Relaxed surfaces of Ni5Pd7 (C2/m)

Miller indices refer to the conventional cell with roughly a = 13.7 Å, b = 2.7 Å, c = 10.9 Å, beta = 126.5°. A slab's termination, or an adsorbate's site, needn't be the most stable one. Unless it was free, the lattice is the bulk crystal's, which may come from another functional.

A (001) slab (Ni5Pd7, net moment 6.4 μB), relaxed in RPBE with the first 6 atoms held:
12
Lattice="2.7524 0 0 -1.3762 6.9336 0 0 0 21.0423" pbc="T T F"
Pd 0 4.752 5.892
Ni 0 0.042 6.109
Pd 1.376 2.227 6.097
Pd 1.376 3.979 8.206
Pd 0 6.402 8.239
Ni 0 1.668 8.352
Ni 1.376 0.942 10.376
Pd 0 3.251 10.44
Ni 1.376 5.628 10.398
Ni 0 4.918 12.411
Pd 0 0.205 12.527
Pd 1.376 2.648 12.732

A (001) slab with O added as an adsorbate (Ni15OPd21, net moment 17.6 μB), relaxed in RPBE with the first 18 atoms held:
37
Lattice="-4.1287 6.9336 0 -4.1287 -6.9336 0 0 0 21.0423" pbc="T T F"
Pd -5.505 -4.335 5.827
Pd -2.752 -4.335 5.827
Pd -4.129 2.599 5.827
Pd -4.129 -6.78 5.97
Pd -5.505 0.154 5.97
Pd -2.752 0.154 5.97
Ni -6.881 -2.065 6.106
Ni -4.129 -2.065 6.106
Ni -1.376 -2.065 6.106
Pd -4.129 -3.687 8.113
Ni -5.505 -1.332 8.109
Ni -2.752 -1.332 8.109
Ni -6.881 0.891 8.117
Ni -4.129 0.891 8.117
Ni -1.376 0.891 8.117
Pd -5.505 3.246 8.113
Pd -2.752 3.246 8.113
Ni -4.129 5.601 8.109
Ni -4.125 -5.287 10.188
Pd -6.881 -0.569 10.246
Ni -5.508 1.646 10.188
Ni -2.752 1.643 10.177
Pd -5.501 -2.982 10.327
Pd -2.752 -2.985 10.345
Pd -4.135 -0.559 10.285
Pd -1.37 -0.559 10.285
Pd -4.132 3.952 10.327
Ni -2.752 0 12.41
Pd -4.109 2.19 12.421
Pd -1.396 2.19 12.421
Ni -5.512 -0.02 12.506
Pd -6.881 2.288 12.488
Ni -4.121 6.914 12.506
Pd -6.881 -2.305 12.624
Pd -4.125 -2.212 12.631
Pd -1.38 -2.212 12.631
O -6.881 0.51 13.575

A (001) slab with O added as an adsorbate (Ni15OPd21, net moment 17.7 μB), relaxed in RPBE with the first 18 atoms held:
37
Lattice="-4.1287 6.9336 0 -4.1287 -6.9336 0 0 0 21.0423" pbc="T T F"
Pd -5.505 -4.335 5.827
Pd -2.752 -4.335 5.827
Pd -4.129 2.599 5.827
Pd -4.129 -6.78 5.97
Pd -5.505 0.154 5.97
Pd -2.752 0.154 5.97
Ni -6.881 -2.065 6.106
Ni -4.129 -2.065 6.106
Ni -1.376 -2.065 6.106
Pd -4.129 -3.687 8.113
Ni -5.505 -1.332 8.109
Ni -2.752 -1.332 8.109
Ni -6.881 0.891 8.117
Ni -4.129 0.891 8.117
Ni -1.376 0.891 8.117
Pd -5.505 3.246 8.113
Pd -2.752 3.246 8.113
Ni -4.129 5.601 8.109
Ni -4.128 -5.288 10.185
Pd -1.376 -0.563 10.239
Ni -5.505 1.641 10.174
Ni -2.754 1.646 10.185
Pd -5.505 -2.974 10.314
Pd -2.747 -2.986 10.345
Pd -6.891 -0.559 10.288
Pd -4.118 -0.559 10.288
Pd -4.134 3.948 10.345
Ni -5.505 -0.036 12.421
Pd -6.87 2.15 12.424
Pd -4.14 2.15 12.424
Pd -1.376 2.221 12.413
Ni -2.755 -0.027 12.504
Ni -4.126 6.907 12.504
Pd -6.859 -2.268 12.627
Pd -4.151 -2.268 12.627
Pd -5.505 4.565 12.742
O -1.376 -0.448 13.604

A (001) slab with H added as an adsorbate (HNi15Pd21, net moment 17.6 μB), relaxed in RPBE with the first 18 atoms held:
37
Lattice="-4.1287 6.9336 0 -4.1287 -6.9336 0 0 0 21.0423" pbc="T T F"
Pd -5.505 -4.335 5.827
Pd -2.752 -4.335 5.827
Pd -4.129 2.599 5.827
Pd -4.129 -6.78 5.97
Pd -5.505 0.154 5.97
Pd -2.752 0.154 5.97
Ni -6.881 -2.065 6.106
Ni -4.129 -2.065 6.106
Ni -1.376 -2.065 6.106
Pd -4.129 -3.687 8.113
Ni -5.505 -1.332 8.109
Ni -2.752 -1.332 8.109
Ni -6.881 0.891 8.117
Ni -4.129 0.891 8.117
Ni -1.376 0.891 8.117
Pd -5.505 3.246 8.113
Pd -2.752 3.246 8.113
Ni -4.129 5.601 8.109
Ni -4.129 -5.28 10.204
Pd -4.129 -0.564 10.245
Ni -5.504 1.653 10.199
Ni -2.753 1.653 10.199
Pd -5.507 -2.976 10.341
Pd -2.75 -2.976 10.341
Pd -6.883 -0.56 10.251
Pd -1.374 -0.56 10.251
Pd -4.129 3.958 10.347
Ni -4.129 -6.877 12.412
Ni -5.492 0.046 12.385
Ni -2.765 0.046 12.385
Pd -6.879 2.227 12.45
Pd -4.129 2.22 12.458
Pd -1.379 2.227 12.45
Pd -4.129 -2.183 12.632
Pd -6.854 -2.189 12.668
Pd -1.403 -2.189 12.668
H -4.129 5.588 13.424

A (001) slab with H added as an adsorbate (HNi15Pd21, net moment 17.8 μB), relaxed in RPBE with the first 18 atoms held:
37
Lattice="-4.1287 6.9336 0 -4.1287 -6.9336 0 0 0 21.0423" pbc="T T F"
Pd -5.505 -4.335 5.827
Pd -2.752 -4.335 5.827
Pd -4.129 2.599 5.827
Pd -4.129 -6.78 5.97
Pd -5.505 0.154 5.97
Pd -2.752 0.154 5.97
Ni -6.881 -2.065 6.106
Ni -4.129 -2.065 6.106
Ni -1.376 -2.065 6.106
Pd -4.129 -3.687 8.113
Ni -5.505 -1.332 8.109
Ni -2.752 -1.332 8.109
Ni -6.881 0.891 8.117
Ni -4.129 0.891 8.117
Ni -1.376 0.891 8.117
Pd -5.505 3.246 8.113
Pd -2.752 3.246 8.113
Ni -4.129 5.601 8.109
Ni -4.129 -5.279 10.199
Pd -4.129 -0.568 10.235
Ni -5.5 1.653 10.209
Ni -2.757 1.653 10.209
Pd -5.508 -2.979 10.336
Pd -2.749 -2.979 10.336
Pd -6.878 -0.557 10.26
Pd -1.379 -0.557 10.26
Pd -4.129 3.959 10.342
Ni -4.129 -6.883 12.39
Ni -5.471 0.046 12.406
Ni -2.786 0.046 12.406
Pd -6.888 2.225 12.453
Pd -1.369 2.225 12.453
Pd -4.129 2.294 12.506
Pd -6.879 -2.157 12.633
Pd -4.129 -2.205 12.628
Pd -1.378 -2.157 12.633
H -4.129 0.657 13.285

A (001) slab with H added as an adsorbate (HNi15Pd21, net moment 17.8 μB), relaxed in RPBE with the first 18 atoms held:
37
Lattice="-4.1287 6.9336 0 -4.1287 -6.9336 0 0 0 21.0423" pbc="T T F"
Pd -5.505 -4.335 5.827
Pd -2.752 -4.335 5.827
Pd -4.129 2.599 5.827
Pd -4.129 -6.78 5.97
Pd -5.505 0.154 5.97
Pd -2.752 0.154 5.97
Ni -6.881 -2.065 6.106
Ni -4.129 -2.065 6.106
Ni -1.376 -2.065 6.106
Pd -4.129 -3.687 8.113
Ni -5.505 -1.332 8.109
Ni -2.752 -1.332 8.109
Ni -6.881 0.891 8.117
Ni -4.129 0.891 8.117
Ni -1.376 0.891 8.117
Pd -5.505 3.246 8.113
Pd -2.752 3.246 8.113
Ni -4.129 5.601 8.109
Ni -4.136 -5.273 10.204
Pd -1.376 -0.561 10.237
Ni -5.505 1.661 10.199
Ni -2.745 1.66 10.204
Pd -5.505 -2.959 10.329
Pd -2.753 -2.974 10.341
Pd -6.885 -0.548 10.26
Pd -4.125 -0.548 10.26
Pd -4.128 3.96 10.341
Ni -5.505 0.045 12.393
Ni -2.71 0.053 12.417
Ni -0.043 0.053 12.417
Pd -6.881 2.217 12.449
Pd -4.129 2.217 12.449
Pd -1.376 2.279 12.454
Pd -6.874 -2.167 12.629
Pd -4.136 -2.167 12.629
Pd -1.376 -2.219 12.68
H -1.376 -0.522 13.325
